Relaxed surfaces of Li3N11Hf9 (P63mc)

Miller indices refer to the conventional cell with roughly a = 3.2 Å, c = 57.8 Å. A slab's termination, or an adsorbate's site, needn't be the most stable one. Unless it was free, the lattice is the bulk crystal's, which may come from another functional.

A (0001) slab (18 Hf, 6 Li and 22 N atoms), relaxed in r2SCAN with the first 38 atoms held:
46
Lattice="3.1926 0 0 -1.5963 2.7649 0 0 0 72.1" pbc="T T F"
Hf 0 1.843 12.275
N 0 0 13.678
Hf 1.596 0.922 14.902
N 0 1.843 16.238
Hf 0 0 17.614
N 1.596 0.922 18.783
Hf 0 1.843 20.187
N 1.596 0.922 21.542
Hf 0 0 22.984
N 0 1.843 23.964
Li 1.596 0.922 25.481
N 0 0 26.887
Hf 0 1.843 27.902
N 1.596 0.922 29.311
Hf 0 0 30.687
N 1.596 0.922 32.08
Hf 0 1.843 33.325
N 0 0 34.57
Li 1.596 0.922 35.4
Li 0 0 36.7
N 1.596 0.922 37.6
Hf 0 1.843 38.804
N 0 0 40.088
Hf 1.596 0.922 41.475
N 0 0 42.878
Hf 0 1.843 44.102
N 1.596 0.922 45.438
Hf 0 0 46.814
N 0 1.843 47.983
Hf 1.596 0.922 49.387
N 0 1.843 50.742
Hf 0 0 52.184
N 1.596 0.922 53.164
Li 0 1.843 54.681
N 0 0 56.087
Hf 1.596 0.922 57.102
N 0 1.843 58.51
Hf 0 0 59.887
Li 0 0 7.424
N 0 1.843 8.415
Hf 1.596 0.922 9.584
N 0 0 10.887
N 0 1.843 61.279
Hf 1.596 0.922 62.553
N 0 0 63.753
Li 0 1.843 64.674

A (0001) slab (18 Hf, 6 Li and 22 N atoms), relaxed in RPBE with the first 42 atoms held:
46
Lattice="3.2269 0 0 -1.6135 2.7946 0 0 0 72.8871" pbc="T T F"
Li 0 0 6.194
N 0 1.863 7.171
Hf 1.613 0.932 8.364
N 0 0 9.685
Hf 0 1.863 11.079
N 0 0 12.488
Hf 1.613 0.932 13.736
N 0 1.863 15.083
Hf 0 0 16.466
N 1.613 0.932 17.664
Hf 0 1.863 19.075
N 1.613 0.932 20.443
Hf 0 0 21.902
N 0 1.863 22.898
Li 1.613 0.932 24.453
N 0 0 25.896
Hf 0 1.863 26.924
N 1.613 0.932 28.35
Hf 0 0 29.74
N 1.613 0.932 31.14
Hf 0 1.863 32.407
N 0 0 33.669
Li 1.613 0.932 34.507
Li 0 0 35.88
N 1.613 0.932 36.788
Hf 0 1.863 38.012
N 0 0 39.315
Hf 1.613 0.932 40.709
N 0 0 42.118
Hf 0 1.863 43.366
N 1.613 0.932 44.714
Hf 0 0 46.096
N 0 1.863 47.295
Hf 1.613 0.932 48.706
N 0 1.863 50.074
Hf 0 0 51.532
N 1.613 0.932 52.528
Li 0 1.863 54.084
N 0 0 55.526
Hf 1.613 0.932 56.554
N 0 1.863 57.981
Hf 0 0 59.37
N 0 1.863 60.771
Hf 1.613 0.932 62.06
N 0 0 63.285
Li 0 1.863 64.191

A (0001) slab with CO added as an adsorbate (1 C, 54 Hf, 18 Li, 66 N and 1 O atoms), relaxed in RPBE with the first 126 atoms held:
140
Lattice="0 5.5892 0 -4.8404 2.7946 0 0 0 72.8871" pbc="T T F"
Li 0 0 6.194
Li -1.613 2.795 6.194
Li -3.227 5.589 6.194
N -3.227 1.863 7.171
N 0 1.863 7.171
N -1.613 4.658 7.171
Hf -1.613 0.932 8.364
Hf -3.227 3.726 8.364
Hf 0 3.726 8.364
N 0 0 9.685
N -1.613 2.795 9.685
N -3.227 5.589 9.685
Hf -3.227 1.863 11.079
Hf 0 1.863 11.079
Hf -1.613 4.658 11.079
N 0 0 12.488
N -1.613 2.795 12.488
N -3.227 5.589 12.488
Hf -1.613 0.932 13.736
Hf -3.227 3.726 13.736
Hf 0 3.726 13.736
N -3.227 1.863 15.083
N 0 1.863 15.083
N -1.613 4.658 15.083
Hf 0 0 16.466
Hf -1.613 2.795 16.466
Hf -3.227 5.589 16.466
N -1.613 0.932 17.664
N -3.227 3.726 17.664
N 0 3.726 17.664
Hf -3.227 1.863 19.075
Hf 0 1.863 19.075
Hf -1.613 4.658 19.075
N -1.613 0.932 20.443
N -3.227 3.726 20.443
N 0 3.726 20.443
Hf 0 0 21.902
Hf -1.613 2.795 21.902
Hf -3.227 5.589 21.902
N -3.227 1.863 22.898
N 0 1.863 22.898
N -1.613 4.658 22.898
Li -1.613 0.932 24.453
Li -3.227 3.726 24.453
Li 0 3.726 24.453
N 0 0 25.896
N -1.613 2.795 25.896
N -3.227 5.589 25.896
Hf -3.227 1.863 26.924
Hf 0 1.863 26.924
Hf -1.613 4.658 26.924
N -1.613 0.932 28.35
N -3.227 3.726 28.35
N 0 3.726 28.35
Hf 0 0 29.74
Hf -1.613 2.795 29.74
Hf -3.227 5.589 29.74
N -1.613 0.932 31.14
N -3.227 3.726 31.14
N 0 3.726 31.14
Hf -3.227 1.863 32.407
Hf 0 1.863 32.407
Hf -1.613 4.658 32.407
N 0 0 33.669
N -1.613 2.795 33.669
N -3.227 5.589 33.669
Li -1.613 0.932 34.507
Li -3.227 3.726 34.507
Li 0 3.726 34.507
Li 0 0 35.88
Li -1.613 2.795 35.88
Li -3.227 5.589 35.88
N -1.613 0.932 36.788
N -3.227 3.726 36.788
N 0 3.726 36.788
Hf -3.227 1.863 38.012
Hf 0 1.863 38.012
Hf -1.613 4.658 38.012
N 0 0 39.315
N -1.613 2.795 39.315
N -3.227 5.589 39.315
Hf -1.613 0.932 40.709
Hf -3.227 3.726 40.709
Hf 0 3.726 40.709
N 0 0 42.118
N -1.613 2.795 42.118
N -3.227 5.589 42.118
Hf -3.227 1.863 43.366
Hf 0 1.863 43.366
Hf -1.613 4.658 43.366
N -1.613 0.932 44.714
N -3.227 3.726 44.714
N 0 3.726 44.714
Hf 0 0 46.096
Hf -1.613 2.795 46.096
Hf -3.227 5.589 46.096
N -3.227 1.863 47.295
N 0 1.863 47.295
N -1.613 4.658 47.295
Hf -1.613 0.932 48.706
Hf -3.227 3.726 48.706
Hf 0 3.726 48.706
N -3.227 1.863 50.074
N 0 1.863 50.074
N -1.613 4.658 50.074
Hf 0 0 51.532
Hf -1.613 2.795 51.532
Hf -3.227 5.589 51.532
N -1.613 0.932 52.528
N -3.227 3.726 52.528
N 0 3.726 52.528
Li -3.227 1.863 54.084
Li 0 1.863 54.084
Li -1.613 4.658 54.084
N 0 0 55.526
N -1.613 2.795 55.526
N -3.227 5.589 55.526
Hf -1.613 0.932 56.554
Hf -3.227 3.726 56.554
Hf 0 3.726 56.554
N -3.227 1.863 57.981
N 0 1.863 57.981
N -1.613 4.658 57.981
Hf 0 0 59.37
Hf -1.613 2.795 59.37
Hf -3.227 5.589 59.37
N -3.223 1.865 60.776
N -4.837 4.66 60.776
N -1.607 4.662 60.769
Hf -3.178 3.754 62.037
Hf -0.008 3.685 62.057
Hf -1.653 6.534 62.057
N -1.603 2.781 63.247
N -3.234 5.605 63.247
N -4.839 2.796 63.304
Li -2.964 1.791 64.406
Li -4.772 4.921 64.406
Li -2.054 4.403 64.588
C -0.195 5.477 64.697
O -4.091 3.227 65.421

A (0001) slab with CO added as an adsorbate (1 C, 54 Hf, 18 Li, 66 N and 1 O atoms), relaxed in RPBE with the first 129 atoms held:
140
Lattice="0 5.5892 0 -4.8404 2.7946 0 0 0 72.8871" pbc="T T F"
Li -3.227 1.863 6.196
Li 0 1.863 6.196
Li -1.613 4.658 6.196
N 0 0 7.102
N -1.613 2.795 7.102
N -3.227 5.589 7.102
Hf -1.613 0.932 8.327
Hf -3.227 3.726 8.327
Hf 0 3.726 8.327
N -3.227 1.863 9.617
N 0 1.863 9.617
N -1.613 4.658 9.617
Hf 0 0 11.017
Hf -1.613 2.795 11.017
Hf -3.227 5.589 11.017
N -3.227 1.863 12.406
N 0 1.863 12.406
N -1.613 4.658 12.406
Hf -1.613 0.932 13.833
Hf -3.227 3.726 13.833
Hf 0 3.726 13.833
N 0 0 14.861
N -1.613 2.795 14.861
N -3.227 5.589 14.861
Li -3.227 1.863 16.304
Li 0 1.863 16.304
Li -1.613 4.658 16.304
N -1.613 0.932 17.859
N -3.227 3.726 17.859
N 0 3.726 17.859
Hf 0 0 18.855
Hf -1.613 2.795 18.855
Hf -3.227 5.589 18.855
N -3.227 1.863 20.314
N 0 1.863 20.314
N -1.613 4.658 20.314
Hf -1.613 0.932 21.682
Hf -3.227 3.726 21.682
Hf 0 3.726 21.682
N -3.227 1.863 23.093
N 0 1.863 23.093
N -1.613 4.658 23.093
Hf 0 0 24.291
Hf -1.613 2.795 24.291
Hf -3.227 5.589 24.291
N -1.613 0.932 25.674
N -3.227 3.726 25.674
N 0 3.726 25.674
Hf -3.227 1.863 27.021
Hf 0 1.863 27.021
Hf -1.613 4.658 27.021
N 0 0 28.269
N -1.613 2.795 28.269
N -3.227 5.589 28.269
Hf -1.613 0.932 29.678
Hf -3.227 3.726 29.678
Hf 0 3.726 29.678
N 0 0 31.072
N -1.613 2.795 31.072
N -3.227 5.589 31.072
Hf -3.227 1.863 32.376
Hf 0 1.863 32.376
Hf -1.613 4.658 32.376
N -1.613 0.932 33.599
N -3.227 3.726 33.599
N 0 3.726 33.599
Li 0 0 34.507
Li -1.613 2.795 34.507
Li -3.227 5.589 34.507
Li -1.613 0.932 35.88
Li -3.227 3.726 35.88
Li 0 3.726 35.88
N 0 0 36.718
N -1.613 2.795 36.718
N -3.227 5.589 36.718
Hf -3.227 1.863 37.98
Hf 0 1.863 37.98
Hf -1.613 4.658 37.98
N -1.613 0.932 39.247
N -3.227 3.726 39.247
N 0 3.726 39.247
Hf 0 0 40.647
Hf -1.613 2.795 40.647
Hf -3.227 5.589 40.647
N -1.613 0.932 42.037
N -3.227 3.726 42.037
N 0 3.726 42.037
Hf -3.227 1.863 43.463
Hf 0 1.863 43.463
Hf -1.613 4.658 43.463
N 0 0 44.491
N -1.613 2.795 44.491
N -3.227 5.589 44.491
Li -1.613 0.932 45.934
Li -3.227 3.726 45.934
Li 0 3.726 45.934
N -3.227 1.863 47.489
N 0 1.863 47.489
N -1.613 4.658 47.489
Hf 0 0 48.485
Hf -1.613 2.795 48.485
Hf -3.227 5.589 48.485
N -1.613 0.932 49.944
N -3.227 3.726 49.944
N 0 3.726 49.944
Hf -3.227 1.863 51.312
Hf 0 1.863 51.312
Hf -1.613 4.658 51.312
N -1.613 0.932 52.723
N -3.227 3.726 52.723
N 0 3.726 52.723
Hf 0 0 53.921
Hf -1.613 2.795 53.921
Hf -3.227 5.589 53.921
N -3.227 1.863 55.304
N 0 1.863 55.304
N -1.613 4.658 55.304
Hf -1.613 0.932 56.651
Hf -3.227 3.726 56.651
Hf 0 3.726 56.651
N 0 0 57.899
N -1.613 2.795 57.899
N -3.227 5.589 57.899
Hf -3.227 1.863 59.308
Hf 0 1.863 59.308
Hf -1.613 4.658 59.308
N 0 0 60.702
N -1.613 2.795 60.702
N -3.227 5.589 60.702
Hf -1.613 0.936 62.029
Hf -3.223 3.724 62.029
Hf -0.004 3.724 62.029
N -4.835 4.655 63.206
N -1.613 4.664 63.206
N -3.232 7.449 63.206
Li 0 0 64.187
Li -3.227 5.589 64.187
Li -1.613 2.795 64.28
C -1.613 2.8 66.488
O -1.613 2.802 67.645
